Relaxed structures: P4/nmm LiOH(001) on I4mm BaSrTi2O6(110) [perovskite (100)]

5 cells of LiOH(001) on 2 of BaSrTi2O6(110), with [2-10] along [1-10]; the film is strained by +1.2% and +0.7% in the plane and −0.7% along its normal. The learned potential PET-MAD placed the film on the substrate, for up to three pairs of terminations. DFT then relaxed up to 6 Å on each side of the interface, with the rest of the substrate held and the rest of the film rigid, and the same atoms of each slab alone.

The strained slab of P4/nmm LiOH(001) alone (50 H, 50 Li and 50 O atoms), relaxed in r2SCAN+rVV10:
150
Lattice="5.5627 5.5914 0 -5.6204 5.5914 0 0 0 33.6" pbc="T T F"
H -1.134 2.237 6.929
H 3.341 4.468 6.927
H -0.034 5.596 6.929
H -3.381 6.712 6.929
H 1.074 8.941 6.93
O -1.127 2.244 7.886
O 3.336 4.479 7.884
O -0.027 5.6 7.885
O -3.385 6.717 7.886
O 1.076 8.952 7.887
Li 0.554 1.687 8.706
Li -2.808 2.804 8.71
Li 2.784 2.804 8.717
Li -0.578 3.922 8.715
Li -3.937 5.04 8.713
Li 1.654 5.041 8.702
Li -1.706 6.16 8.712
Li 3.885 6.158 8.715
Li 0.523 7.276 8.718
Li -0.604 9.514 8.709
O 0.005 0.009 9.539
O 1.105 3.365 9.538
O -2.256 4.482 9.541
O 2.207 6.716 9.539
O -1.154 7.837 9.542
H 1.091 3.358 10.498
H -2.273 4.471 10.501
H 5.554 5.593 10.499
H 2.19 6.705 10.499
H -1.171 7.83 10.502
H -1.134 2.239 10.955
H 3.327 4.477 10.955
H -0.035 5.593 10.955
H -3.396 6.71 10.956
H 1.065 8.948 10.956
O -1.124 2.246 11.915
O 3.338 4.482 11.915
O -0.023 5.6 11.915
O -3.384 6.719 11.915
O 1.078 8.955 11.915
Li 0.556 1.685 12.742
Li -2.805 2.803 12.742
Li 2.787 2.805 12.747
Li -0.574 3.923 12.747
Li -3.934 5.042 12.747
Li 1.657 5.04 12.742
Li -1.704 6.158 12.742
Li 3.888 6.16 12.747
Li 0.527 7.278 12.747
Li -0.603 9.513 12.742
O 0.005 0.008 13.574
O 1.106 3.363 13.574
O -2.254 4.481 13.574
O 2.207 6.718 13.574
O -1.153 7.836 13.574
H 0.005 0.008 14.538
H 1.106 3.363 14.538
H -2.255 4.481 14.538
H 2.207 6.718 14.538
H -1.154 7.836 14.538
H -1.124 2.246 15.01
H 3.338 4.483 15.01
H -0.023 5.601 15.01
H -3.383 6.719 15.01
H 1.078 8.956 15.01
O -1.124 2.246 15.974
O 3.338 4.482 15.974
O -0.023 5.6 15.974
O -3.384 6.719 15.974
O 1.078 8.955 15.974
Li 0.556 1.685 16.801
Li -2.805 2.803 16.801
Li 2.787 2.805 16.806
Li -0.574 3.923 16.806
Li -3.934 5.042 16.806
Li 1.657 5.04 16.801
Li -1.704 6.158 16.801
Li 3.888 6.16 16.806
Li 0.527 7.278 16.806
Li -0.603 9.513 16.801
O 0.005 0.008 17.633
O 1.106 3.363 17.633
O -2.254 4.481 17.633
O 2.207 6.718 17.633
O -1.153 7.836 17.633
H 0.005 0.008 18.597
H 1.106 3.363 18.597
H -2.255 4.481 18.597
H 2.207 6.718 18.597
H -1.154 7.836 18.597
H -1.124 2.246 19.068
H 3.338 4.483 19.068
H -0.023 5.601 19.068
H -3.383 6.719 19.068
H 1.078 8.956 19.068
O -1.124 2.246 20.032
O 3.338 4.482 20.032
O -0.023 5.6 20.032
O -3.384 6.719 20.032
O 1.078 8.955 20.032
Li 0.556 1.685 20.86
Li -2.805 2.803 20.86
Li 2.787 2.805 20.864
Li -0.574 3.923 20.864
Li -3.934 5.042 20.864
Li 1.657 5.04 20.86
Li -1.704 6.158 20.86
Li 3.888 6.16 20.864
Li 0.527 7.278 20.864
Li -0.603 9.513 20.86
O 0.005 0.008 21.691
O 1.106 3.363 21.691
O -2.254 4.481 21.691
O 2.207 6.718 21.691
O -1.153 7.836 21.691
H -0.001 0.003 22.651
H 1.1 3.358 22.651
H -2.26 4.476 22.651
H 2.201 6.713 22.651
H -1.16 7.831 22.651
H -1.146 2.25 23.1
H 3.316 4.487 23.1
H -0.045 5.605 23.1
H -3.406 6.723 23.1
H 1.056 8.96 23.1
O -1.136 2.257 24.059
O 3.326 4.493 24.059
O -0.035 5.612 24.059
O -3.395 6.73 24.059
O 1.066 8.967 24.059
Li 0.542 1.696 24.885
Li -2.819 2.815 24.885
Li 2.775 2.818 24.893
Li -0.586 3.936 24.893
Li -3.946 5.054 24.893
Li 1.643 5.051 24.885
Li -1.718 6.17 24.885
Li 3.876 6.173 24.893
Li 0.515 7.291 24.893
Li -0.617 9.524 24.885
O -0.007 0.019 25.716
O 1.094 3.374 25.716
O -2.266 4.493 25.716
O 2.195 6.729 25.716
O -1.165 7.847 25.716
H -0.009 0.011 26.673
H 1.092 3.366 26.673
H -2.268 4.484 26.673
H 2.193 6.721 26.673
H -1.167 7.839 26.673

The interface (10 Ba, 50 H, 50 Li, 110 O, 10 Sr and 20 Ti atoms), relaxed in r2SCAN+rVV10:
250
Lattice="5.5627 5.5914 0 -5.6204 5.5914 0 0 0 53.76" pbc="T T F"
O 1.283 1.476 7.466
O -1.562 4.243 7.472
O 1.266 4.208 7.454
O 4.03 4.243 7.472
O -1.569 7.025 7.46
O 4.023 7.025 7.46
O 1.254 7.067 7.466
O 1.237 9.8 7.454
Ti 0.057 2.826 7.57
Ti -2.761 5.622 7.572
Ti 2.831 5.622 7.572
Ti 0.028 8.417 7.57
Sr -2.791 2.828 9.294
Sr 2.8 2.828 9.294
Ba -0.007 0.033 9.373
O -0.091 2.837 9.429
O -2.889 5.633 9.431
Ba -0.036 5.625 9.373
O 2.703 5.633 9.431
O -0.119 8.428 9.429
O 1.296 1.448 11.414
Ti 0.034 2.813 11.423
O 1.292 4.233 11.412
O -1.503 4.256 11.402
O 4.089 4.256 11.402
Ti -2.775 5.61 11.423
Ti 2.817 5.61 11.423
O -1.517 7.027 11.396
O 1.267 7.039 11.414
O 4.075 7.027 11.396
Ti 0.005 8.404 11.423
O 1.263 9.825 11.412
Sr -0.007 0.007 13.368
Ba -2.834 2.819 13.368
Ba 2.758 2.819 13.368
O -0.063 2.852 13.368
O -2.881 5.64 13.368
Sr -0.036 5.598 13.368
O 2.711 5.64 13.368
O -0.092 8.443 13.368
O -1.458 1.45 15.345
O 1.331 1.457 15.34
Ti -0.013 2.794 15.34
O -4.268 4.246 15.335
O 1.324 4.246 15.335
O -1.479 4.253 15.34
O 4.112 4.253 15.34
Ti -2.823 5.59 15.34
Ti 2.768 5.59 15.34
O -1.487 7.042 15.345
O 1.302 7.048 15.34
Ti -0.042 8.386 15.34
Ba -0.024 0.024 17.312
Sr -2.817 2.803 17.312
O -0.071 2.844 17.312
Sr 2.774 2.803 17.312
O -2.874 5.647 17.312
Ba -0.053 5.615 17.312
O 2.718 5.647 17.312
O -0.099 8.436 17.312
O -1.458 1.45 19.279
O 1.331 1.457 19.284
Ti -0.013 2.794 19.284
O -4.268 4.246 19.289
O 1.324 4.246 19.289
O -1.479 4.253 19.284
O 4.112 4.253 19.284
Ti -2.823 5.59 19.284
Ti 2.768 5.59 19.284
O -1.487 7.042 19.279
O 1.302 7.048 19.284
Ti -0.042 8.386 19.284
Ba 2.762 2.825 21.224
O -0.06 2.871 21.244
O -2.886 5.633 21.244
Sr -0.027 5.605 21.226
Sr 5.551 5.593 21.221
O -0.08 8.444 21.247
Ba 2.724 8.405 21.225
O 2.694 5.627 21.255
O 1.338 1.451 23.206
Ti -0.018 2.803 23.239
O 4.124 4.24 23.237
O -1.462 4.253 23.233
Ti -2.809 5.594 23.231
O -1.459 7.021 23.202
O 4.115 7.016 23.197
O -4.237 4.217 23.251
O 1.334 4.235 23.285
Ti 2.771 5.602 23.273
O 1.311 7.02 23.266
Ti -0.05 8.378 23.269
Sr 2.767 2.794 24.97
Sr 2.749 8.378 24.989
O -0.143 2.799 25.141
Ba -5.587 5.607 25.108
O -2.855 5.722 25.147
Ba -0.053 5.606 25.219
O 2.772 5.672 25.217
O -0.136 8.412 25.175
H -2.814 4.92 26.536
H 0.339 3.125 26.63
H -1.01 8.138 26.683
H 2.187 6.28 26.78
H 4.165 5.578 27.19
O -2.762 4.397 27.396
O -1.601 7.923 27.453
O 0.636 3.382 27.553
O 1.815 6.645 27.622
O 4.899 5.61 27.823
Li -2.192 6.182 28.206
Li 2.294 2.8 28.316
Li -1.089 3.942 28.319
Li 2.294 8.393 28.33
Li -4.441 4.991 28.36
Li 0.101 7.273 28.355
Li 0.023 1.733 28.485
Li 1.168 4.977 28.453
Li -1.127 9.465 28.609
Li 3.317 6.185 28.895
O -0.55 5.628 29.134
O -3.844 6.685 29.112
O 0.634 8.917 29.232
O -1.643 2.37 29.33
O 2.773 4.372 29.387
H -0.66 5.631 30.089
H -3.756 6.674 30.069
H 0.73 8.891 30.187
H -1.646 2.567 30.27
H 2.657 4.207 30.326
H 0.549 3.334 30.711
H -2.81 4.466 30.71
H 5.059 5.565 30.712
H 1.6 6.688 30.714
H -1.666 7.823 30.711
O 0.57 3.34 31.672
O -2.791 4.458 31.672
O 5.031 5.576 31.672
O 1.671 6.695 31.672
O -1.69 7.813 31.672
Li 0.019 1.663 32.504
Li 2.249 2.779 32.499
Li -1.111 3.898 32.499
Li -4.472 5.016 32.499
Li 1.12 5.018 32.504
Li -2.241 6.136 32.504
Li 3.35 6.134 32.499
Li -0.01 7.252 32.499
Li 2.221 8.372 32.504
Li -1.14 9.491 32.504
O -1.662 2.221 33.331
O 2.8 4.457 33.331
O -0.561 5.576 33.331
O -3.921 6.694 33.331
O 0.54 8.93 33.331
H -1.662 2.221 34.295
H 2.799 4.457 34.295
H -0.561 5.576 34.295
H -3.922 6.694 34.295
H 0.54 8.93 34.295
H 0.57 3.34 34.767
H -2.791 4.459 34.767
H 5.032 5.577 34.767
H 1.671 6.695 34.767
H -1.69 7.814 34.767
O 0.57 3.34 35.731
O -2.791 4.458 35.731
O 5.031 5.576 35.731
O 1.671 6.695 35.731
O -1.69 7.813 35.731
Li 0.019 1.663 36.563
Li 2.249 2.779 36.558
Li -1.111 3.898 36.558
Li -4.472 5.016 36.558
Li 1.12 5.018 36.563
Li -2.241 6.136 36.563
Li 3.35 6.134 36.558
Li -0.01 7.252 36.558
Li 2.221 8.372 36.563
Li -1.14 9.491 36.563
O -1.662 2.221 37.39
O 2.8 4.457 37.39
O -0.561 5.576 37.39
O -3.921 6.694 37.39
O 0.54 8.93 37.39
H -1.662 2.221 38.354
H 2.799 4.457 38.354
H -0.561 5.576 38.354
H -3.922 6.694 38.354
H 0.54 8.93 38.354
H 0.57 3.34 38.825
H -2.791 4.459 38.825
H 5.032 5.577 38.825
H 1.671 6.695 38.825
H -1.69 7.814 38.825
O 0.57 3.34 39.789
O -2.791 4.458 39.789
O 5.031 5.576 39.789
O 1.671 6.695 39.789
O -1.69 7.813 39.789
Li 0.019 1.663 40.621
Li 2.249 2.779 40.617
Li -1.111 3.898 40.617
Li -4.472 5.016 40.617
Li 1.12 5.018 40.621
Li -2.241 6.136 40.621
Li 3.35 6.134 40.617
Li -0.01 7.252 40.617
Li 2.221 8.372 40.621
Li -1.14 9.491 40.621
O -1.662 2.221 41.448
O 2.8 4.457 41.448
O -0.561 5.576 41.448
O -3.921 6.694 41.448
O 0.54 8.93 41.448
H -1.668 2.216 42.407
H 2.794 4.452 42.407
H -0.567 5.571 42.407
H -3.928 6.689 42.407
H 0.534 8.925 42.407
H 0.548 3.344 42.857
H -2.813 4.463 42.857
H 5.009 5.581 42.857
H 1.648 6.699 42.857
H -1.712 7.817 42.857
O 0.558 3.351 43.816
O -2.803 4.469 43.816
O 5.02 5.588 43.816
O 1.659 6.706 43.816
O -1.702 7.824 43.816
Li 0.007 1.675 44.65
Li 2.235 2.791 44.642
Li -1.125 3.909 44.642
Li -4.486 5.027 44.642
Li 1.108 5.03 44.65
Li -2.253 6.149 44.65
Li 3.336 6.145 44.642
Li -0.024 7.264 44.642
Li 2.209 8.385 44.65
Li -1.152 9.503 44.65
O -1.674 2.232 45.473
O 2.788 4.468 45.473
O -0.573 5.587 45.473
O -3.933 6.705 45.473
O 0.528 8.942 45.473
H -1.676 2.224 46.43
H 2.786 4.46 46.43
H -0.575 5.578 46.43
H -3.936 6.697 46.43
H 0.526 8.933 46.43
